Relaxed point defects in Ag2CdSnSe3S (Cm)

Each is one defect in a periodic cell, named by the atoms that it adds and removes. Nearby atoms may have rearranged, and its site needn't be the most stable one. Unless it was free, the lattice is the bulk crystal's, which may come from another functional.

Sn in place of one Cd atom (Ag12Cd5S6Se18Sn7), loosely relaxed in r2SCAN+rVV10:
48
Lattice="4.1094 8.3996 -6.1159 4.1803 8.3996 6.1154 8.2898 -8.3996 -0.0004" pbc="T T T"
S 11.933 -0.018 -4.671
S 8.2 4.151 -4.53
Sn 6.207 8.481 -3.775
Cd 10.364 4.204 -3.153
Sn 10.09 -0.013 -3.133
Sn 6.239 4.231 -3.097
Cd 6.06 0.051 -2.936
Se 6.183 6.454 -1.783
Se 6.209 10.436 -1.702
Se 10.347 10.434 -1.686
Se 6.172 -2.215 -1.552
Se 10.328 -2.073 -1.64
Se 2.058 2.043 -1.553
Se 10.322 2.032 -1.623
Se 10.374 6.386 -1.642
Se 6.165 2.279 -1.47
Se 14.495 6.207 -1.492
Ag 4.16 6.214 -0.061
Ag 8.228 6.541 -0.105
Ag 8.279 10.189 -0.066
Ag 4.028 -2.341 0.044
Ag 8.265 -1.906 -0.007
Ag 12.422 2.166 -0.041
Ag 12.37 10.629 -0.024
Ag 8.284 -6.397 0.074
Ag 8.29 1.992 0.06
Ag 12.358 6.172 0.075
Ag 8.281 14.704 0.15
Ag 4.03 2.283 0.155
Se 4.824 -0.044 1.098
Se 8.421 -4.154 1.432
Se 8.4 4.294 1.366
Se 4.316 8.392 1.442
Se 8.425 12.444 1.422
S 12.378 4.139 1.508
Se 12.234 8.427 1.456
S 8.561 0.015 1.564
S 4.066 4.295 1.574
S 8.222 8.363 1.613
Sn 6.541 -0.008 2.916
Cd 6.254 4.216 2.929
Cd 6.232 12.567 2.925
Sn 2.113 4.218 3.039
Sn 10.41 4.209 2.954
Cd 10.568 -0.008 3.114
Sn 6.275 8.392 3.051
Se 10.394 2.213 4.55
Se 6.186 6.341 4.558

Sn in place of one Cd atom (Ag32Cd15S16Se48Sn17, charge +1, atomic moments summing to 0.7 μB), relaxed in r2SCAN+rVV10:
128
Lattice="-16.5795 0 0.0009 0 -16.7993 0 -8.2189 -8.3996 12.2317" pbc="T T T"
Ag -8.329 -14.86 0.004
Ag -4.225 -14.572 0.011
Ag -12.481 -10.676 0.013
Ag -4.215 -10.666 0.028
Ag -8.351 -10.369 0.033
Ag -0.08 -10.371 0.015
Ag -8.346 -6.464 0.005
Ag -12.494 -6.164 0.023
Ag -4.223 -6.167 0.034
Ag -8.331 -1.971 0.031
Se -12.13 -16.84 1.293
Se -4.015 -16.813 1.377
Se -16.435 -12.62 1.381
Se -8.129 -12.61 1.395
Se -12.289 -8.407 1.396
Se -3.988 -8.405 1.39
Se -16.438 -4.194 1.378
Se -8.125 -4.207 1.394
S -16.677 -16.816 1.535
S -8.243 -16.796 1.554
S -12.452 -12.623 1.561
S -4.17 -12.616 1.561
S -16.591 -8.4 1.558
S -8.308 -8.397 1.558
S -12.445 -4.194 1.566
S -4.168 -4.193 1.561
Sn -14.426 -16.763 2.846
Cd -10.275 -12.572 2.947
Cd -2.011 -12.57 2.94
Cd -6.142 -8.381 2.946
Sn -14.433 -4.224 2.95
Cd -10.268 -4.201 2.95
Cd -2.01 -4.203 2.941
Sn -10.184 -16.8 2.999
Cd -6.123 -16.779 2.99
Sn -2.075 -16.799 3.023
Sn -6.135 -12.596 2.998
Sn -14.433 -12.548 2.956
Sn -18.566 -8.396 2.98
Cd -14.435 -8.373 2.961
Sn -10.279 -8.396 2.981
Sn -6.132 -4.19 2.998
Se -18.658 -18.851 4.519
Se -14.528 -18.925 4.489
Se -6.205 -18.947 4.524
Se -10.371 -18.837 4.508
Se -18.658 -14.734 4.503
Se -10.372 -14.749 4.489
Se -14.526 -14.62 4.525
Se -6.219 -14.625 4.539
Se -14.51 -10.546 4.516
Se -6.215 -10.541 4.499
Se -18.655 -10.431 4.51
Se -10.368 -10.431 4.512
Se -18.647 -6.35 4.498
Se -10.356 -6.352 4.502
Se -14.519 -6.21 4.529
Se -6.22 -6.232 4.515
Ag -8.326 -19.061 6.116
Ag -12.476 -18.77 6.142
Ag -12.45 -14.883 6.134
Ag -4.17 -14.837 6.146
Ag -8.352 -14.579 6.138
Ag -8.315 -10.668 6.111
Ag -16.626 -10.649 6.129
Ag -12.466 -10.368 6.141
Ag -4.191 -10.367 6.129
Ag -12.455 -6.477 6.108
Ag -4.174 -6.47 6.108
Ag -16.639 -6.181 6.148
Ag -8.323 -6.169 6.136
Ag -16.647 -19.033 6.166
Ag -4.173 -18.787 6.165
Ag -16.663 -14.601 6.172
Se -20.529 -21.022 7.514
Se -12.243 -21.012 7.496
Se -16.387 -16.806 7.542
Se -8.099 -16.81 7.512
Se -20.526 -12.589 7.513
Se -12.245 -12.614 7.493
Se -16.389 -8.405 7.506
Se -8.104 -8.409 7.496
S -16.559 -21.001 7.667
S -8.275 -20.997 7.67
S -20.707 -16.797 7.675
S -12.417 -16.812 7.688
S -16.558 -12.605 7.657
S -8.277 -12.604 7.666
S -20.7 -8.4 7.667
S -12.417 -8.399 7.667
Cd -6.113 -12.612 9.048
Sn -18.528 -20.983 9.105
Cd -14.394 -20.978 9.058
Sn -10.241 -20.979 9.099
Cd -6.112 -20.962 9.058
Sn -22.676 -16.796 9.107
Cd -18.562 -16.778 9.088
Sn -14.378 -16.796 9.131
Cd -10.243 -16.782 9.078
Sn -18.522 -12.589 9.102
Cd -14.398 -12.593 9.051
Sn -10.244 -12.601 9.095
Cd -18.544 -8.375 9.062
Sn -14.385 -8.394 9.096
Cd -10.253 -8.375 9.057
Sn -6.098 -8.392 9.077
Se -22.747 -23.146 10.602
Se -14.463 -23.142 10.604
Se -18.59 -23.025 10.63
Se -10.334 -23.024 10.625
Se -18.604 -18.944 10.63
Se -10.335 -18.944 10.627
Se -22.753 -18.829 10.641
Se -14.468 -18.842 10.639
Se -22.75 -14.749 10.625
Se -14.462 -14.739 10.624
Se -18.611 -14.62 10.637
Se -10.334 -14.627 10.635
Se -18.574 -10.538 10.617
Se -10.344 -10.543 10.605
Se -22.756 -10.437 10.603
Se -14.472 -10.439 10.611
Ag -8.26 -23.273 12.196
Ag -20.714 -22.957 12.218
Ag -8.283 -14.861 12.228
Ag -20.703 -10.739 12.159
Ag -12.442 -10.675 12.223
Ag -8.279 -10.379 12.186
